Relaxed structures from a DFT study of an adatom of O on free-standing monolayer 1T-PtS2

They can include metastable forms and reference structures, such as a clean host or a free molecule. Learned potentials proposed many of the starting structures, and made any amorphous part.

A slab (OPt25S50, charge -1, net moment 1 μB), relaxed in rev-vdW-DF2:
76
Lattice="17.756 0 0 -8.878 15.3771 0 0 0 18" pbc="T T F"
S 1.837 1.059 7.026
S 12.367 1.061 7.022
S 7.102 10.179 7.021
S 5.343 1.026 7.056
S 8.862 1.027 7.055
S 15.982 1.028 7.107
S -0.002 4.1 7.082
S 3.561 4.113 7.055
S 7.103 4.1 7.053
S 10.644 4.113 7.055
S 14.208 4.101 7.081
S -1.775 7.176 7.077
S 1.774 7.177 7.075
S 5.32 7.16 7.054
S 8.885 7.16 7.054
S 12.431 7.177 7.075
S -3.551 10.252 7.077
S 0.001 10.251 7.076
S 3.55 10.254 7.081
S 10.656 10.255 7.081
S -5.327 13.325 7.082
S -1.775 13.324 7.076
S 1.777 13.324 7.081
S 5.326 13.325 7.105
S 8.88 13.327 7.107
Pt 0.036 0.021 8.336
Pt 3.559 0.003 8.313
Pt 7.103 0 8.314
Pt 10.647 0.003 8.311
Pt 14.169 0.022 8.333
Pt -1.775 3.08 8.336
Pt 1.782 3.08 8.312
Pt 5.327 3.075 8.301
Pt 8.878 3.075 8.301
Pt 12.423 3.08 8.311
Pt -3.551 6.151 8.323
Pt 0 6.151 8.323
Pt 3.552 6.15 8.313
Pt 7.103 6.151 8.3
Pt 10.654 6.151 8.313
Pt -5.326 9.226 8.323
Pt -1.775 9.226 8.322
Pt 1.776 9.226 8.322
Pt 5.327 9.218 8.311
Pt 8.879 9.219 8.311
Pt -7.098 12.3 8.336
Pt -3.551 12.301 8.324
Pt 0.001 12.301 8.323
Pt 3.548 12.3 8.335
Pt 7.103 12.257 8.334
S 3.557 2.053 9.55
S 7.103 2.052 9.549
S 10.649 2.053 9.548
S 5.329 5.125 9.548
S 8.877 5.125 9.548
S 7.103 8.195 9.547
S 7.102 14.351 9.489
S 0.017 2.064 9.576
S 14.189 2.064 9.575
S -1.775 5.136 9.574
S 1.779 5.132 9.569
S 12.427 5.132 9.568
S -3.549 8.202 9.568
S -0.002 8.202 9.568
S 3.548 8.196 9.567
S 10.658 8.195 9.568
S -5.318 11.271 9.574
S -1.775 11.274 9.568
S 1.768 11.272 9.573
S 5.324 11.255 9.574
S 8.882 11.256 9.575
S -7.083 14.36 9.576
S -3.544 14.351 9.569
S -0.005 14.351 9.568
S 3.533 14.361 9.573
O 7.099 14.355 10.979

A slab (OPt25S50, charge -2), relaxed in rev-vdW-DF2:
76
Lattice="17.756 0 0 -8.878 15.3771 0 0 0 18" pbc="T T F"
S 12.031 1.255 6.787
S 5.327 1.039 7.121
S 8.822 1.042 7.055
S 7.067 4.121 7.11
S 10.611 4.14 7.055
S 14.227 4.08 7.086
S -1.751 7.161 7.103
S 1.794 7.166 7.146
S 8.866 7.169 7.121
S 12.427 7.171 7.107
S -3.536 10.242 7.108
S 0.026 10.237 7.103
S -1.773 13.332 7.107
S 1.805 13.317 7.086
S 16.033 0.933 7.246
S 1.818 1.04 7.156
S 0.024 4.077 7.159
S 3.544 4.103 7.162
S 5.321 7.182 7.162
S 3.584 10.242 7.159
S 7.111 10.207 7.156
S 10.662 10.254 7.17
S -5.325 13.319 7.17
S 5.433 13.328 7.246
S 8.896 13.316 7.296
Pt 10.627 0.024 8.268
Pt 14.184 0.012 8.324
Pt 8.862 3.085 8.312
Pt 12.395 3.087 8.268
Pt -3.541 6.133 8.334
Pt -1.757 9.215 8.348
Pt 0.021 12.302 8.334
Pt 7.102 -0.001 8.357
Pt 15.98 3.044 8.379
Pt 1.779 3.064 8.424
Pt 5.325 3.076 8.384
Pt 0.007 6.139 8.379
Pt 3.553 6.15 8.408
Pt 7.101 6.152 8.384
Pt 10.654 6.152 8.357
Pt -5.303 9.211 8.371
Pt 1.79 9.226 8.379
Pt 5.338 9.229 8.424
Pt 8.898 9.207 8.398
Pt -3.527 12.289 8.371
Pt 3.578 12.318 8.379
Pt -5.3 15.37 8.398
Pt -7.065 12.28 8.465
Pt 7.157 12.291 8.534
Pt -8.842 15.336 8.534
S 14.132 2.023 9.508
S 10.64 2.058 9.513
S 3.538 14.429 9.508
S 3.573 2.038 9.649
S 7.118 2.045 9.594
S -1.786 5.122 9.599
S 5.333 5.122 9.645
S 8.89 5.115 9.594
S 12.449 5.112 9.586
S -3.525 8.18 9.592
S 0.002 8.2 9.612
S 7.124 8.189 9.65
S 10.692 8.2 9.644
S -5.26 11.238 9.65
S -1.744 11.265 9.592
S 1.774 11.288 9.599
S -3.531 14.32 9.643
S 0.022 14.342 9.586
S -0.004 2.062 9.681
S 1.769 5.13 9.656
S 3.544 8.204 9.656
S 8.938 11.201 9.71
S 5.315 11.275 9.681
S -7.006 14.338 9.709
S 7.435 14.16 10.062
O 8.295 13.663 11.213
